Relaxed structures: P63mc GaN(10-10) on R-3 ZnPtF6(01-12)

3 cells of GaN(10-10) on 2 of ZnPtF6(01-12), with [0001] along [01-1-1]; the film is strained by +3.9% and +2.3% in the plane and −1.7% along its normal. The learned potential PET-MAD placed the film on the substrate, for up to three pairs of terminations. DFT then relaxed up to 6 Å on each side of the interface, with the rest of the substrate held and the rest of the film rigid, and the same atoms of each slab alone.

The interface (60 F, 42 Ga, 42 N, 10 Pt and 10 Zn atoms), relaxed in r2SCAN+rVV10:
164
Lattice="0 5.3852 0 -9.7692 0 0 0 0 50.4" pbc="T T F"
F -6.603 4.907 6.861
F -1.718 4.907 6.861
F -8.896 0.302 8.033
F -4.011 0.302 8.033
F -8.186 2.999 8.013
F -3.301 2.999 8.013
Pt -7.329 4.661 8.587
Pt -2.444 4.661 8.587
Zn -9.69 1.945 8.771
Zn -4.805 1.945 8.771
F -6.488 0.951 9.14
F -1.604 0.951 9.14
F -5.757 3.636 9.116
F -0.873 3.636 9.116
F -8.093 4.379 10.407
F -3.208 4.379 10.407
F -8.924 1.685 10.558
F -4.04 1.685 10.558
F -6.443 2.418 11.683
F -1.558 2.418 11.683
F -5.683 5.148 11.7
F -0.798 5.148 11.7
Pt -9.762 1.435 12.3
Pt -4.877 1.435 12.3
Zn -7.335 4.13 12.258
Zn -2.45 4.13 12.258
F -8.18 0.464 12.875
F -3.296 0.464 12.875
F -8.972 3.119 12.861
F -4.087 3.119 12.861
F -5.676 1.187 14.052
F -0.791 1.187 14.052
F -6.535 3.893 14.12
F -1.651 3.893 14.12
F -8.124 1.961 15.311
F -3.24 1.961 15.311
F -8.916 4.616 15.296
F -4.031 4.616 15.296
Zn -4.885 0.955 15.888
Zn 0 0.955 15.888
Pt -7.327 3.647 15.888
Pt -2.442 3.647 15.888
F -5.738 2.679 16.479
F -0.853 2.679 16.479
F -6.529 5.334 16.464
F -1.645 5.334 16.464
F -8.978 0.723 17.723
F -4.093 0.723 17.723
F -8.118 3.402 17.656
F -3.234 3.402 17.656
F -6.473 1.446 18.9
F -1.589 1.446 18.9
F -5.682 4.176 18.915
F -0.797 4.176 18.915
Pt -4.897 0.466 19.514
Pt -0.003 0.472 19.464
Zn -7.292 3.162 19.492
Zn -2.482 3.169 19.458
F -8.954 2.143 20.046
F -8.188 4.882 20.04
F -4.088 2.135 20.106
F -3.325 4.867 20.112
F -5.662 0.196 21.25
F -0.825 0.209 21.211
F -1.758 2.843 21.301
F -6.461 2.84 21.383
F -8.888 3.664 22.28
F -8.163 1 22.554
F -3.552 1.005 22.828
F -4.064 3.795 22.834
Zn -9.756 5.323 22.975
Pt -2.506 2.641 23.083
Pt -7.396 2.72 23.064
F -0.955 1.558 23.611
F -1.492 4.236 23.592
F -6.652 4.418 23.626
F -5.924 1.813 24.029
Zn -4.847 5.258 24.071
F -8.532 2.701 24.66
F -3.153 2.495 24.875
N -5.265 5.293 26.061
N -8.627 5.306 26.175
N -2.113 5.304 26.307
Ga -8.629 1.771 26.362
Ga -5.348 1.784 26.425
Ga -2.135 1.757 26.476
Ga -7.001 4.601 26.891
N -6.969 2.592 27.03
N -0.487 2.599 27.039
Ga -0.469 4.608 26.966
Ga -3.69 4.586 27.053
N -3.779 2.592 27.184
N -6.959 5.263 28.824
Ga -6.986 1.88 28.908
Ga -0.469 1.873 28.909
N -3.751 5.264 28.927
N -0.461 5.265 28.9
Ga -3.746 1.866 28.992
Ga -8.601 4.596 29.739
N -8.608 2.577 29.752
N -5.382 2.576 29.787
N -2.095 2.576 29.77
Ga -5.372 4.58 29.766
Ga -2.089 4.59 29.76
Ga -8.615 1.881 31.593
Ga -5.359 1.881 31.593
Ga -2.102 1.881 31.593
N -8.613 5.261 31.605
N -5.357 5.261 31.605
N -2.1 5.261 31.605
N -6.987 2.569 32.471
N -3.731 2.569 32.471
N -0.474 2.569 32.471
Ga -6.985 4.574 32.483
Ga -3.728 4.574 32.483
Ga -0.472 4.574 32.483
Ga -6.987 1.881 34.304
Ga -3.731 1.881 34.304
Ga -0.474 1.881 34.304
N -6.985 5.261 34.315
N -3.728 5.261 34.315
N -0.472 5.261 34.315
N -8.615 2.569 35.181
N -5.359 2.569 35.181
N -2.103 2.569 35.181
Ga -8.613 4.574 35.194
Ga -5.357 4.574 35.194
Ga -2.1 4.574 35.194
Ga -8.615 1.881 37.014
Ga -5.359 1.881 37.014
Ga -2.102 1.881 37.014
N -8.613 5.261 37.026
N -5.357 5.261 37.026
N -2.1 5.261 37.026
N -6.987 2.569 37.892
N -3.731 2.569 37.892
N -0.474 2.569 37.892
Ga -6.985 4.574 37.904
Ga -3.728 4.574 37.904
Ga -0.472 4.574 37.904
Ga -6.986 1.9 39.736
Ga -3.73 1.9 39.736
Ga -0.473 1.9 39.736
N -6.987 5.268 39.744
N -3.73 5.268 39.744
N -0.474 5.268 39.744
N -8.615 2.566 40.592
N -5.359 2.566 40.592
N -2.102 2.566 40.592
Ga -8.614 4.554 40.561
Ga -5.358 4.554 40.561
Ga -2.102 4.554 40.561
Ga -8.612 1.914 42.517
Ga -5.356 1.914 42.517
Ga -2.099 1.914 42.517
N -8.615 5.289 42.477
N -5.358 5.289 42.477
N -2.102 5.289 42.477
Ga -6.986 4.414 43.018
Ga -3.73 4.414 43.018
Ga -0.474 4.414 43.018
N -6.985 2.601 43.232
N -3.728 2.601 43.232
N -0.472 2.601 43.232

The strained slab of P63mc GaN(10-10) alone (42 Ga and 42 N atoms), relaxed in r2SCAN+rVV10:
84
Lattice="0 5.3852 0 -9.7692 0 0 0 0 30.24" pbc="T T F"
N -8.607 5.21 6.65
N -5.35 5.21 6.65
N -2.094 5.21 6.65
Ga -8.607 1.637 6.846
Ga -5.351 1.637 6.846
Ga -2.094 1.637 6.846
N -6.979 2.512 7.394
N -3.722 2.512 7.394
N -0.466 2.512 7.393
Ga -6.978 4.52 7.351
Ga -3.722 4.52 7.351
Ga -0.466 4.52 7.351
Ga -6.979 1.774 9.301
Ga -3.723 1.773 9.301
Ga -0.466 1.774 9.301
N -6.979 5.171 9.282
N -3.722 5.171 9.282
N -0.466 5.171 9.282
N -8.607 2.487 10.126
N -5.351 2.487 10.126
N -2.095 2.487 10.126
Ga -8.607 4.505 10.13
Ga -5.35 4.505 10.13
Ga -2.094 4.505 10.13
Ga -8.608 1.793 11.964
Ga -5.351 1.793 11.964
Ga -2.095 1.793 11.964
N -8.605 5.173 11.976
N -5.349 5.173 11.976
N -2.093 5.173 11.976
N -6.98 2.482 12.842
N -3.723 2.482 12.842
N -0.467 2.482 12.842
Ga -6.977 4.486 12.854
Ga -3.721 4.486 12.854
Ga -0.465 4.486 12.854
Ga -6.98 1.793 14.675
Ga -3.723 1.793 14.675
Ga -0.467 1.793 14.675
N -6.977 5.173 14.687
N -3.721 5.173 14.687
N -0.465 5.173 14.687
N -8.608 2.482 15.553
N -5.351 2.482 15.553
N -2.095 2.482 15.553
Ga -8.606 4.486 15.565
Ga -5.349 4.486 15.565
Ga -2.093 4.486 15.565
Ga -8.608 1.793 17.386
Ga -5.351 1.793 17.386
Ga -2.095 1.793 17.386
N -8.605 5.173 17.398
N -5.349 5.173 17.398
N -2.093 5.173 17.398
N -6.98 2.482 18.264
N -3.723 2.482 18.264
N -0.467 2.482 18.264
Ga -6.977 4.486 18.276
Ga -3.721 4.486 18.276
Ga -0.465 4.486 18.276
Ga -6.979 1.812 20.107
Ga -3.722 1.812 20.107
Ga -0.466 1.812 20.107
N -6.979 5.181 20.115
N -3.723 5.181 20.115
N -0.466 5.181 20.115
Ga -8.607 4.466 20.933
Ga -5.351 4.466 20.933
Ga -2.094 4.466 20.933
N -8.608 2.478 20.963
N -5.351 2.478 20.963
N -2.095 2.478 20.963
N -8.607 5.201 22.849
N -5.351 5.201 22.849
N -2.094 5.201 22.849
Ga -8.604 1.826 22.889
Ga -5.348 1.826 22.889
Ga -2.092 1.826 22.889
Ga -6.979 4.326 23.39
Ga -3.723 4.326 23.39
Ga -0.466 4.326 23.39
N -6.977 2.513 23.603
N -3.721 2.513 23.603
N -0.465 2.513 23.603
